Relaxed surfaces of NiTa2 (I4/mcm)

Miller indices refer to the conventional cell with roughly a = 6.2 Å, c = 4.9 Å. A slab's termination, or an adsorbate's site, needn't be the most stable one. Unless it was free, the lattice is the bulk crystal's, which may come from another functional.

A (213) slab (16 Ni and 32 Ta atoms), relaxed in r2SCAN:
48
Lattice="5.0015 0 0 1.1708 13.301 0 0 0 25.3538" pbc="T T F"
Ni 1.82 0.462 7.478
Ta 4.335 1.35 7.775
Ta 1.712 11.581 7.982
Ta 4.294 4.056 8.147
Ni 1.773 4.882 8.104
Ta 2.983 7.114 8.095
Ni 1.753 9.181 8.725
Ta 4.281 9.921 9.024
Ta 1.861 2.466 9.096
Ta 5.451 6.851 9.242
Ta 4.246 12.679 9.437
Ni 0.594 0.19 9.564
Ni 0.596 4.474 10.245
Ta 3.076 5.26 10.344
Ta 4.269 2.23 10.54
Ta 1.882 11.065 10.622
Ta 3.083 8.044 10.785
Ni 5.599 8.81 10.906
Ni 5.599 13.14 11.636
Ta 1.915 0.623 11.771
Ta 4.319 10.857 11.961
Ta 0.682 6.414 12.06
Ta 1.913 3.378 12.215
Ni 4.413 4.143 12.329
Ni 4.419 8.484 13.025
Ta 1.917 9.249 13.139
Ta 3.149 6.213 13.294
Ta 4.513 1.769 13.393
Ta 1.916 12.004 13.583
Ni 4.404 12.788 13.718
Ni 3.233 3.816 14.448
Ta 0.748 4.583 14.569
Ta 1.949 1.562 14.732
Ta 4.563 10.396 14.814
Ta 0.755 7.366 15.01
Ni 3.234 8.153 15.109
Ni 3.237 12.437 15.789
Ta 5.756 13.249 15.917
Ta 3.381 5.776 16.111
Ta 4.551 2.706 16.329
Ta 1.969 10.161 16.257
Ni 2.078 3.446 16.629
Ta 4.538 8.57 17.207
Ta 0.847 5.513 17.259
Ni 2.058 7.745 17.25
Ta 2.118 1.045 17.372
Ta 4.497 11.277 17.579
Ni 2.011 12.164 17.875

A (310) slab (12 Ni and 24 Ta atoms), relaxed in r2SCAN:
36
Lattice="4.8398 0 0 2.4199 9.7875 0 0 0 25.3996" pbc="T T F"
Ta 2.42 9.462 7.646
Ta 2.42 6.306 7.667
Ni 1.197 3.908 7.793
Ni 3.643 3.908 7.792
Ta 2.42 1.592 8.169
Ta 4.84 8.089 8.209
Ta 4.84 5.638 9.397
Ta 4.84 2.318 9.511
Ni 1.212 0.003 9.809
Ni 3.628 0.003 9.809
Ta 2.42 4.186 10.016
Ta 2.42 7.463 10.05
Ta 2.42 1.724 11.388
Ta 4.84 8.174 11.47
Ni 3.629 5.848 11.7
Ni 6.05 5.848 11.7
Ta 4.84 3.556 11.988
Ta 4.84 0.284 12.096
Ta 2.42 7.546 13.303
Ta 2.42 4.274 13.412
Ni 1.209 1.982 13.7
Ni 3.63 1.982 13.7
Ta 4.84 9.444 13.929
Ta 4.84 6.106 14.012
Ta 4.84 0.367 15.35
Ta 4.84 3.644 15.383
Ni 3.631 7.827 15.59
Ni 6.048 7.827 15.591
Ta 2.42 5.512 15.889
Ta 2.42 2.192 16.002
Ta 4.84 6.238 17.231
Ta 4.839 9.528 17.191
Ni 1.222 3.922 17.607
Ni 3.617 3.922 17.607
Ta 4.839 1.524 17.733
Ta 2.42 8.156 17.754

A (210) slab (16 Ni and 32 Ta atoms), relaxed in r2SCAN:
48
Lattice="4.8398 0 0 0 13.8416 0 0 0 25.4697" pbc="T T F"
Ta 0 10.869 7.783
Ni 1.238 2.883 7.923
Ni 3.602 2.883 7.923
Ta 0 0.687 8.136
Ta 0 5.176 8.153
Ta 0 8.203 8.48
Ta 2.42 6.769 8.914
Ta 2.42 9.952 9.089
Ni 1.241 12.497 9.063
Ni 3.599 12.497 9.063
Ta 2.42 1.032 9.378
Ta 2.42 4.241 9.817
Ta 0 2.767 10.262
Ta 0 10.621 10.602
Ta 0 5.99 10.702
Ni 1.222 8.282 10.708
Ni 3.618 8.282 10.708
Ta 0 0.064 11.034
Ta 2.42 12.376 11.449
Ta 2.42 1.848 12.002
Ni 1.204 4.176 12.128
Ni 3.636 4.176 12.128
Ta 2.42 6.484 12.233
Ta 2.42 9.753 12.462
Ta 0 8.241 13.007
Ta 0 11.51 13.237
Ni 1.216 13.818 13.342
Ni 3.624 13.818 13.342
Ta 0 2.305 13.468
Ta 0 5.618 14.021
Ta 2.42 4.089 14.436
Ni 1.198 9.712 14.761
Ni 3.642 9.712 14.761
Ta 2.42 12.005 14.768
Ta 2.42 7.373 14.868
Ta 2.42 1.385 15.207
Ta 0 13.753 15.653
Ta 0 3.12 16.092
Ni 1.179 5.497 16.407
Ni 3.661 5.497 16.407
Ta 0 8.042 16.38
Ta 0 11.225 16.556
Ta 2.42 9.791 16.989
Ta 2.42 3.466 17.333
Ta 2.42 12.818 17.317
Ni 1.182 1.27 17.547
Ni 3.658 1.27 17.547
Ta 2.42 7.125 17.687

A (431) slab (18 Ni and 36 Ta atoms), relaxed in r2SCAN:
54
Lattice="5.0015 0 0 1.8072 15.4572 0 0 0 25.4228" pbc="T T F"
Ni 3.636 13.618 7.691
Ta 3.134 0.309 7.828
Ta 3.339 6.334 7.952
Ni 0.606 0.226 8.181
Ta 5.717 7.441 8.253
Ta 6.116 13.325 8.456
Ta 0.684 4.6 8.709
Ni 4.4 2.295 8.761
Ta 6.068 10.425 9.034
Ni 3.193 4.269 9.328
Ta 3.521 11.658 9.355
Ta 1.868 2.042 9.612
Ta 3.391 8.635 9.651
Ni 2.059 6.317 10.068
Ta 3.68 14.385 10.13
Ta 4.308 0.235 10.52
Ni 5.907 8.356 10.601
Ta 4.53 6.14 10.806
Ta 6.099 12.605 11.071
Ni 4.746 10.355 11.218
Ta 4.48 3.04 11.291
Ta 1.928 4.317 11.706
Ni 3.588 12.401 11.839
Ta 2.274 10.12 11.962
Ta 1.907 1.242 12.261
Ni 2.398 14.431 12.42
Ta 2.167 7.085 12.532
Ta 4.641 8.372 12.891
Ni 4.411 1.026 13.003
Ta 4.902 14.216 13.162
Ta 4.535 5.338 13.461
Ni 3.221 3.057 13.584
Ta 4.881 11.14 13.716
Ta 2.329 12.417 14.131
Ni 2.063 5.102 14.205
Ta 0.71 2.852 14.352
Ta 2.279 9.317 14.616
Ni 0.902 7.101 14.822
Ta 2.501 15.222 14.903
Ta 3.128 1.072 15.293
Ni 4.75 9.14 15.355
Ta 3.418 6.822 15.772
Ta 4.941 13.415 15.811
Ta 3.288 3.799 16.068
Ni 3.615 11.188 16.095
Ta 0.741 5.032 16.388
Ta 6.125 10.857 16.714
Ni 2.409 13.163 16.662
Ta 0.693 2.132 16.966
Ta 1.091 8.016 17.17
Ni 6.203 15.231 17.242
Ta 3.47 9.124 17.47
Ta 3.675 15.148 17.595
Ni 3.173 1.839 17.732

A (510) slab (18 Ni and 36 Ta atoms), relaxed in r2SCAN:
54
Lattice="4.8398 0 0 2.4199 15.7819 0 0 0 25.715" pbc="T T F"
Ta 2.42 11.678 7.767
Ni 3.664 9.47 8.001
Ni 6.015 9.471 8.001
Ta 4.839 13.897 8.112
Ta 4.839 5.521 8.408
Ta 2.42 7.329 8.715
Ta 4.839 2.399 8.779
Ni 1.192 0.098 9.065
Ni 3.648 0.097 9.065
Ta 2.42 4.253 9.165
Ta 4.84 11.536 9.36
Ta 2.42 13.527 9.683
Ta 4.84 8.326 9.962
Ta 2.42 10.196 10.229
Ta 2.42 1.909 10.532
Ni 1.204 6.071 10.58
Ni 3.635 6.071 10.58
Ta 4.84 14.396 10.957
Ta 4.84 3.815 11.067
Ta 4.84 0.587 11.358
Ni 3.626 12.116 11.581
Ni 6.054 12.116 11.581
Ta 2.42 7.95 11.911
Ta 4.84 9.889 12.224
Ta 2.42 4.692 12.445
Ta 4.84 6.629 12.827
Ni 1.216 2.428 12.857
Ni 3.624 2.428 12.857
Ta 2.42 14.009 12.888
Ta 2.42 0.164 13.27
Ta 2.42 10.749 13.491
Ta 4.84 12.688 13.804
Ni 3.634 8.522 14.134
Ni 6.046 8.522 14.134
Ta 4.84 4.269 14.357
Ta 4.84 1.041 14.648
Ta 2.42 6.241 14.758
Ni 3.624 14.567 15.135
Ni 6.055 14.567 15.135
Ta 2.42 2.947 15.183
Ta 4.84 10.441 15.486
Ta 2.42 12.312 15.753
Ta 4.84 7.111 16.032
Ta 2.42 9.102 16.355
Ta 2.42 0.603 16.55
Ni 1.192 4.759 16.65
Ni 3.648 4.758 16.65
Ta 4.84 2.457 16.936
Ta 4.84 13.309 17
Ta 2.42 15.117 17.307
Ta 2.42 6.741 17.603
Ni 3.595 11.167 17.714
Ni 6.084 11.167 17.714
Ta 4.839 8.959 17.948
